Relaxed structures from a DFT study of interstitial H in amorphous In-Zn oxide (In:Zn = 1:5)

They can include metastable forms and reference structures, such as a clean host or a free molecule. Learned potentials proposed many of the starting structures, and made any amorphous part.

A periodic cell (HIn12O78Zn60, charge -1), relaxed in HSE06:
151
Lattice="12.2385 0 0 0 12.2385 0 0 0 12.2385" pbc="T T T"
O 8.518 0.817 0.012
Zn 8.768 8.087 0.011
Zn 6.041 9.804 0.096
O 9.319 9.984 0.125
O 2.057 1.685 0.23
O 11.323 3.076 0.172
O 11.98 8.711 0.399
Zn 10.292 4.869 0.486
Zn 0.828 6.624 0.457
Zn 1.13 0.033 0.697
Zn 4.085 1.992 0.702
Zn 0.913 3.181 0.746
O 1.924 4.897 0.721
Zn 6.543 0.266 0.771
O 6.395 2.319 1.034
In 10.128 1.546 1.068
O 11.412 12.074 1.114
O 9.011 3.653 1.334
O 4.585 0.177 1.411
O 11.475 5.978 1.636
Zn 3.723 10.644 1.565
Zn 1.025 9.309 1.747
O 6.813 10.624 1.783
In 4.011 7.062 1.909
O 1.913 7.539 1.912
Zn 10.884 7.902 1.875
O 6.028 6.112 1.952
O 8.951 8.039 1.977
Zn 8.695 10.042 1.973
O 1.897 10.998 2.141
Zn 5.792 4.147 2.209
O 4.213 3.069 2.391
Zn 2.711 4.233 2.515
Zn 7.504 2.052 2.594
O 1.003 3.325 2.74
O 4.357 8.913 2.748
Zn 7.58 7.001 2.889
Zn 11.169 11.309 2.946
O 9.169 1.215 2.965
Zn 11.867 4.641 3.043
O 11.693 9.384 3.018
Zn 8.978 4.337 3.088
Zn 4.477 1.055 3.156
O 3.427 5.794 3.557
In 5.96 10.043 3.569
O 7.11 3.82 3.666
Zn 1.614 6.748 3.688
O 6.353 0.954 3.844
O 9.255 10.722 3.755
O 11.845 0.619 3.952
Zn 1.074 1.892 4.011
O 10.497 3.789 4.135
O 8.805 6.014 4.107
Zn 2.089 11.491 4.143
O 2.853 1.028 4.155
O 7.135 8.38 4.177
Zn 10.375 1.896 4.363
O 4.097 10.878 4.44
Zn 7.969 12.112 4.45
O 0.239 5.742 4.601
Zn 3.478 9.072 4.637
Zn 0.1 9.098 4.795
Zn 6.245 2.523 4.941
O 1.837 8.177 5.004
Zn 10.583 6.103 5.106
In 9.028 9.213 5.214
Zn 4.366 5.26 5.273
O 6.729 10.714 5.382
O 0.662 10.859 5.408
In 7.776 4.988 5.636
O 10.821 8.068 5.592
O 4.728 3.424 5.651
Zn 3.315 2.108 5.777
O 1.419 2.613 5.789
Zn 1.087 4.52 5.871
Zn 6.256 7.978 5.899
Zn 5.035 11.549 6.061
In 11.205 12.182 6.089
O 6.058 6.037 6.163
O 4.306 8.298 6.319
O 7.914 0.43 6.428
O 7.508 3.1 6.422
O 2.83 5.317 6.522
H 7.021 0.77 6.582
Zn 9.198 1.929 6.578
Zn 2.525 7.213 6.599
O 9.515 5.58 6.733
O 4.875 1.09 6.801
O 9.858 10.596 6.805
O 7.886 8.545 6.859
Zn 11.764 8.054 7.323
Zn 1.265 10.836 7.303
O 3.161 10.994 7.275
Zn 5.753 2.865 7.496
O 0.148 4.193 7.545
In 7.857 10.763 7.641
O 0.26 0.295 7.729
Zn 0.703 2.251 7.729
Zn 8.948 7.172 7.805
Zn 10.445 4.324 7.883
O 1.15 7.147 7.943
Zn 3.434 0.499 8.06
Zn 3.258 4.21 8.083
In 4.285 9.416 8.118
O 5.791 10.867 8.132
O 9.907 2.518 8.221
Zn 5.886 6.177 8.242
O 2.699 2.284 8.267
O 0.163 9.665 8.344
O 5.114 4.467 8.54
O 10.474 7.825 8.79
Zn 10.423 9.869 8.838
In 0.718 5.456 9.136
O 7.674 6.414 9.065
O 8.015 0.121 9.159
O 5.29 7.871 9.184
Zn 8.352 2.036 9.285
O 6.329 2.164 9.304
O 8.39 9.696 9.442
In 5.873 0.153 9.633
Zn 1.131 8.481 9.567
O 11.002 4.964 9.733
O 2.921 9.186 9.709
Zn 12.228 0.064 9.753
O 2.359 4.499 9.842
Zn 7.17 8.255 9.762
O 0.336 2.016 9.883
O 3.752 0.264 10.015
Zn 5.57 3.671 10.289
O 10.694 11.228 10.252
In 2.414 2.178 10.389
Zn 10.976 3.06 10.385
Zn 8.413 5.189 10.373
Zn 10.87 6.879 10.434
O 8.974 3.311 10.633
O 0.611 6.95 10.716
Zn 2.929 10.872 10.834
Zn 4.104 8.126 10.866
In 8.657 11.369 10.912
O 1.096 11.341 11.189
O 6.496 11.416 11.347
O 4.065 3.138 11.367
O 6.749 4.714 11.402
Zn 3.213 4.955 11.533
O 9.47 6.366 11.652
O 6.847 8.116 11.748
Zn 11.355 10.427 11.962
Zn 7.762 3.039 12.122
O 4.18 6.605 12.054
O 4.086 9.748 12.097
Zn 6.198 6.325 12.196
